Relaxed crystal structures

Pd2PtSe3 (P42/mbc), relaxed in r2SCAN:
{"group": "P4_2/mbc", "cell": {"a": 11.672, "c": 7.089}, "sites": [["Pd", "8g", 0.1132, 0.6132, 0.25], ["Pd", "8h", 0.0444, 0.1319, 0], ["Pt", "8h", 0.2312, 0.3585, 0], ["Se", "8g", 0.4028, 0.9028, 0.25], ["Se", "16i", 0.1114, 0.8236, 0.2229]]}

Pd2USe4 (I41/a), relaxed in r2SCAN:
{"group": "I4_1/a", "origin": 2, "cell": {"a": 7.11, "c": 12.468}, "sites": [["U", "4b", 0, 0.25, 0.625], ["Pd", "8c", 0, 0, 0], ["Se", "16f", 0.1495, 0.9473, 0.1761]]}

PdPtSe2 (P42/m), relaxed in r2SCAN:
{"group": "P4_2/m", "cell": {"a": 11.648, "c": 7.09}, "sites": [["Pt", "8k", 0.1118, 0.6133, 0.2462], ["Pt", "4j", 0.2305, 0.3566, 0], ["Pd", "4j", 0.7309, 0.1434, 0], ["Pd", "4j", 0.0471, 0.1309, 0], ["Pd", "4j", 0.5457, 0.3667, 0], ["Se", "8k", 0.404, 0.9027, 0.2505], ["Se", "8k", 0.1093, 0.8223, 0.2223], ["Se", "8k", 0.6117, 0.6785, 0.2237]]}

K2Pd3HfSe6 (R-3m), relaxed in r2SCAN:
{"group": "R-3m", "cell": {"a": 7.226, "c": 20.498}, "sites": [["K", "6c", 0, 0, 0.2013], ["Hf", "3a", 0, 0, 0], ["Pd", "9e", 0.5, 0, 0], ["Se", "18h", 0.177, 0.823, 0.0715]]}

K2Pd3SnSe6 (R-3m), relaxed in r2SCAN:
{"group": "R-3m", "cell": {"a": 7.429, "c": 19.878}, "sites": [["K", "6c", 0, 0, 0.2007], ["Sn", "3a", 0, 0, 0], ["Pd", "9e", 0.5, 0, 0], ["Se", "18h", 0.1788, 0.8212, 0.0688]]}

KYPd6Se8 (Pm-3), relaxed in r2SCAN:
{"group": "Pm-3", "cell": {"a": 7.022}, "sites": [["Y", "1a", 0, 0, 0], ["K", "1b", 0.5, 0.5, 0.5], ["Pd", "6f", 0.2528, 0, 0.5], ["Se", "8i", 0.2409, 0.2409, 0.2409]]}

PdPtSe2 (P21/c), relaxed in r2SCAN:
{"group": "P2_1/c", "cell": {"a": 7.096, "b": 11.656, "c": 11.655, "beta": 89.79}, "sites": [["Pt", "4e", 0.2496, 0.1127, 0.613], ["Pd", "4e", 0.7496, 0.1131, 0.613], ["Pd", "4e", -0.0015, 0.0454, 0.1324], ["Pd", "4e", 0.5003, 0.8676, 0.0453], ["Pt", "4e", -0.0018, 0.231, 0.3576], ["Pt", "4e", 0.502, 0.6424, 0.2309], ["Se", "4e", 0.2473, 0.4029, 0.9033], ["Se", "4e", 0.7474, 0.4029, 0.9026], ["Se", "4e", 0.2224, 0.1117, 0.8223], ["Se", "4e", 0.7772, 0.1105, 0.8235], ["Se", "4e", 0.7212, 0.1763, 0.1112], ["Se", "4e", 0.276, 0.178, 0.1112]]}
